Relaxed surfaces of SbLiP2S6 (R3)

Miller indices refer to the conventional cell with roughly a = 6.3 Å, c = 20.1 Å. A slab's termination, or an adsorbate's site, needn't be the most stable one. Unless it was free, the lattice is the bulk crystal's, which may come from another functional.

A (0001) slab (2 Li, 4 P, 12 S and 2 Sb atoms), relaxed in r2SCAN with the first 8 atoms held:
20
Lattice="6.2793 0 0 -3.1396 5.438 0 0 0 24.4033" pbc="T T F"
P 3.14 1.813 9.918
S 2.247 0.075 10.475
S 5.091 1.908 10.475
S 2.081 3.455 10.475
S 4.327 0.058 13.929
S 1.026 1.662 13.929
S 4.066 3.718 13.929
P 0 0 14.492
S 4.059 0.091 7.141
S 1.188 1.877 7.141
S 4.171 3.47 7.141
P 3.14 1.813 7.704
Sb 0 0 8.819
Li 0 3.625 8.789
Li 3.14 1.813 15.58
Sb 0 3.625 15.611
P 0 0 16.706
S 1.95 0.092 17.265
S 5.225 1.643 17.265
S 2.244 3.703 17.265
